Relaxed structures: P-3m1 PtSe2(0001) on P-3m1 La2O2Se(01-11)

11 cells of PtSe2(0001) on 4 of La2O2Se(01-11), with [5-4-10] along [10-1-1]; the film is strained by +2.6% and −4.4% in the plane and +1.9% along its normal. The learned potential PET-MAD placed the film on the substrate, for up to three pairs of terminations. DFT then relaxed up to 6 Å on each side of the interface, with the rest of the substrate held and the rest of the film rigid, and the same atoms of each slab alone.

The interface (48 La, 48 O, 33 Pt and 90 Se atoms), relaxed in r2SCAN+rVV10:
219
Lattice="6.111 7.9754 0 -10.185 7.9754 0 0 0 46.08" pbc="T T F"
O -4.077 3.3 6.511
O -0.003 3.3 6.511
O -6.114 11.276 6.511
O -2.04 11.276 6.511
La -2.043 2.239 7.035
Se -6.113 7.755 6.995
Se -2.039 7.755 6.995
Se 2.035 7.755 6.995
La -8.154 10.214 7.035
La -4.08 10.214 7.035
La -0.006 10.214 7.035
Se -4.076 15.73 6.995
La -4.076 5.404 7.421
La -0.002 5.404 7.421
La 4.072 5.403 7.421
La -2.039 13.379 7.421
O -2.038 4.385 8.189
O 2.037 4.385 8.189
O -4.074 12.36 8.189
O 0 12.36 8.189
O -2.039 1.717 9.379
O -8.15 9.692 9.379
O -4.076 9.692 9.379
O -0.002 9.692 9.379
La -0.004 0.635 10.131
La -6.115 8.611 10.131
La -2.041 8.611 10.131
La 2.033 8.611 10.131
Se -4.076 6.25 10.326
Se -0.002 6.25 10.326
Se 4.072 6.25 10.326
Se -2.039 14.226 10.326
La -2.038 3.863 10.493
La 2.036 3.863 10.493
La -4.075 11.839 10.493
La -0.001 11.839 10.493
O 0 2.789 11.217
O -6.111 10.764 11.217
O -2.037 10.764 11.217
O 2.037 10.764 11.217
O 0 0.161 12.543
O -6.111 8.137 12.543
O -2.037 8.137 12.543
O 2.037 8.137 12.543
La -8.148 7.051 13.319
La -4.074 7.051 13.319
La 0 7.051 13.319
La 4.074 7.051 13.319
Se -2.037 4.683 13.462
Se 2.037 4.683 13.462
Se -4.074 12.658 13.462
Se 0 12.658 13.462
La 0 2.314 13.605
La -6.111 10.289 13.605
La -2.037 10.289 13.605
La 2.037 10.289 13.605
O -8.148 9.204 14.381
O -4.074 9.204 14.381
O 0 9.204 14.381
O 4.074 9.204 14.381
O -8.148 6.576 15.707
O -4.074 6.576 15.707
O 0 6.576 15.707
O 4.074 6.576 15.707
La -6.111 5.49 16.483
La -2.037 5.49 16.483
La 2.037 5.49 16.483
La -4.074 13.466 16.483
Se 0 3.122 16.626
Se -6.111 11.097 16.626
Se -2.037 11.097 16.626
Se 2.037 11.097 16.626
La -8.148 8.728 16.769
La -4.074 8.728 16.769
La 0 8.728 16.769
La 4.074 8.728 16.769
O -6.111 7.643 17.545
O -2.037 7.643 17.545
O 2.037 7.643 17.545
O -4.074 15.618 17.545
O -6.106 5.023 18.869
O -2.032 5.026 18.872
O 2.03 5.024 18.862
O -4.067 12.995 18.861
La -4.07 3.934 19.617
La 0.005 3.931 19.62
La -6.112 11.902 19.6
La -2.035 11.904 19.615
Se -8.148 9.529 19.781
Se -4.069 9.529 19.781
Se 0.005 9.535 19.792
Se 4.075 9.535 19.782
La -4.074 15.14 19.945
La -6.11 7.165 19.956
La -2.028 7.166 19.963
La 2.037 7.167 19.955
O -4.067 6.094 20.718
O 0.011 6.089 20.724
O 4.069 6.096 20.679
O -2.037 14.063 20.707
O -4.075 3.397 21.938
O 0.027 3.391 21.938
O -6.118 11.356 21.902
O -2.034 11.364 21.936
La -2.033 2.385 22.717
La -8.132 10.367 22.717
La -4.08 10.35 22.711
La 0.005 10.388 22.719
La 4.077 5.558 23.03
Se -0.014 0.02 23.058
La -4.057 5.574 23.059
La 0.018 5.553 23.076
Se -6.117 8.029 23.068
Se -2.013 8 23.091
Se 2.051 8.026 23.136
La -2.051 13.541 23.05
O -2.018 4.509 23.522
O -4.095 12.48 23.507
O -0.003 12.555 23.5
O 2.07 4.523 23.553
Se -2.525 1.997 26.22
Se 0.554 4.148 26.221
Se 3.774 6.323 26.221
Se 0.383 7.773 26.213
Se -9.344 8.498 26.228
Se -6.206 10.679 26.206
Se -2.757 5.616 26.31
Se -6.032 7.02 26.299
Se -2.905 9.257 26.273
Se 0.254 11.375 26.304
Se -3.022 12.86 26.307
Pt 1.822 2.43 27.545
Pt 1.626 6.044 27.524
Pt 4.797 8.22 27.527
Pt -1.526 3.867 27.59
Pt -8.164 6.78 27.631
Pt -1.709 7.505 27.604
Pt -5.036 8.956 27.591
Pt 1.455 9.646 27.579
Pt -1.872 11.12 27.644
Pt -5.21 12.579 27.554
Pt -4.849 5.312 27.661
Se -0.297 2.125 28.849
Se -3.639 3.535 28.938
Se 2.85 4.34 28.856
Se -0.484 5.771 28.877
Se -3.862 7.229 28.937
Se 2.669 7.903 28.856
Se -7.177 8.711 28.896
Se -0.655 9.366 28.911
Se -4.026 10.849 28.906
Se -4.22 14.481 28.884
Se -0.869 13.022 28.972
Se 0.77 3.94 31.665
Se -2.563 5.39 31.665
Se 3.919 6.115 31.665
Se -5.896 6.84 31.665
Se 0.585 7.565 31.665
Se -9.229 8.29 31.665
Se -2.748 9.015 31.665
Se 3.733 9.741 31.665
Se -6.081 10.466 31.665
Se 0.4 11.191 31.665
Se -2.933 12.641 31.665
Pt -1.366 3.665 32.992
Pt -4.699 5.115 32.992
Pt 1.782 5.84 32.992
Pt -8.032 6.565 32.992
Pt -1.551 7.29 32.992
Pt 4.931 8.015 32.992
Pt -4.884 8.74 32.992
Pt 1.597 9.465 32.992
Pt -8.217 10.19 32.992
Pt -1.736 10.915 32.992
Pt -5.069 12.365 32.992
Se -0.169 1.94 34.32
Se -3.502 3.39 34.32
Se 2.979 4.115 34.32
Se -0.354 5.565 34.32
Se -3.687 7.016 34.32
Se 2.794 7.74 34.32
Se -7.021 8.466 34.32
Se -0.539 9.191 34.32
Se -3.872 10.641 34.32
Se -0.724 12.816 34.32
Se -4.058 14.266 34.32
Se 0.885 3.78 37.05
Se -2.449 5.23 37.05
Se 4.033 5.955 37.05
Se -5.782 6.68 37.05
Se 0.699 7.405 37.05
Se -9.115 8.13 37.05
Se -2.634 8.855 37.05
Se 3.848 9.58 37.05
Se -5.967 10.305 37.05
Se 0.514 11.03 37.05
Se -2.819 12.48 37.05
Pt -1.246 3.498 38.362
Pt -4.579 4.948 38.362
Pt 1.902 5.673 38.362
Pt -7.913 6.398 38.362
Pt -1.431 7.123 38.362
Pt 5.05 7.848 38.362
Pt -4.764 8.573 38.362
Pt 1.717 9.298 38.362
Pt -8.098 10.023 38.362
Pt -1.616 10.748 38.362
Pt -4.95 12.198 38.362
Se -0.045 1.768 39.696
Se -3.378 3.218 39.696
Se -0.23 5.393 39.696
Se -3.563 6.843 39.696
Se 2.918 7.568 39.696
Se -6.896 8.293 39.696
Se -0.415 9.018 39.696
Se -3.748 10.468 39.696
Se -7.082 11.918 39.696
Se -0.6 12.643 39.696
Se -3.934 14.093 39.696

The strained slab of P-3m1 PtSe2(0001) alone (33 Pt and 66 Se atoms), relaxed in r2SCAN+rVV10:
99
Lattice="6.111 7.9754 0 -10.185 7.9754 0 0 0 26.88" pbc="T T F"
Se 0.637 4.138 6.742
Se -2.696 5.587 6.742
Se 3.786 6.313 6.742
Se -6.028 7.037 6.742
Se 0.452 7.762 6.743
Se -9.362 8.488 6.742
Se -2.88 9.212 6.742
Se 3.6 9.938 6.741
Se -6.214 10.662 6.742
Se 0.265 11.388 6.744
Se -3.066 12.838 6.742
Pt 1.839 2.407 8.074
Pt -1.494 3.857 8.074
Pt -4.827 5.307 8.075
Pt 1.655 6.032 8.074
Pt -8.16 6.756 8.074
Pt -1.679 7.481 8.074
Pt 4.803 8.207 8.073
Pt -5.012 8.931 8.073
Pt 1.469 9.657 8.074
Pt -1.863 11.107 8.074
Pt -5.197 12.557 8.073
Se -0.292 2.124 9.385
Se -3.625 3.573 9.385
Se 2.856 4.299 9.384
Se -0.477 5.749 9.385
Se -3.811 7.199 9.385
Se 2.671 7.924 9.384
Se -7.144 8.649 9.384
Se -0.661 9.374 9.386
Se -3.996 10.824 9.384
Se -0.848 12.999 9.385
Se -4.181 14.449 9.384
Se 0.766 3.96 12.108
Se -2.567 5.41 12.108
Se 3.914 6.135 12.108
Se -5.9 6.86 12.108
Se 0.581 7.585 12.108
Se -9.234 8.31 12.108
Se -2.752 9.035 12.108
Se 3.729 9.76 12.108
Se -6.085 10.485 12.108
Se 0.396 11.21 12.108
Se -2.937 12.661 12.108
Pt -1.37 3.685 13.435
Pt -4.703 5.135 13.435
Pt 1.778 5.86 13.435
Pt -8.037 6.585 13.435
Pt -1.555 7.31 13.435
Pt 4.926 8.035 13.435
Pt -4.888 8.76 13.435
Pt 1.593 9.485 13.435
Pt -8.222 10.21 13.435
Pt -1.74 10.935 13.435
Pt -5.074 12.385 13.435
Se -0.173 1.96 14.763
Se -3.506 3.41 14.763
Se 2.975 4.135 14.763
Se -0.358 5.585 14.763
Se -3.692 7.035 14.763
Se 2.79 7.76 14.763
Se -7.025 8.485 14.763
Se -0.543 9.21 14.763
Se -3.877 10.661 14.763
Se -0.729 12.836 14.763
Se -4.062 14.286 14.763
Se 0.88 3.8 17.493
Se -2.453 5.25 17.493
Se 4.028 5.975 17.493
Se -5.786 6.7 17.493
Se 0.695 7.425 17.493
Se -9.12 8.15 17.493
Se -2.638 8.875 17.493
Se 3.843 9.6 17.493
Se -5.972 10.325 17.493
Se 0.51 11.05 17.493
Se -2.823 12.5 17.493
Pt -1.25 3.518 18.805
Pt -4.584 4.968 18.805
Pt 1.898 5.693 18.805
Pt -7.917 6.418 18.805
Pt -1.435 7.143 18.805
Pt 5.046 7.868 18.805
Pt -4.769 8.593 18.805
Pt 1.713 9.318 18.805
Pt -8.102 10.043 18.805
Pt -1.621 10.768 18.805
Pt -4.954 12.218 18.805
Se -0.049 1.788 20.139
Se -3.382 3.238 20.139
Se -0.234 5.413 20.139
Se -3.567 6.863 20.139
Se 2.914 7.588 20.139
Se -6.901 8.313 20.139
Se -0.419 9.038 20.139
Se -3.753 10.488 20.139
Se -7.086 11.938 20.139
Se -0.605 12.663 20.139
Se -3.938 14.113 20.139
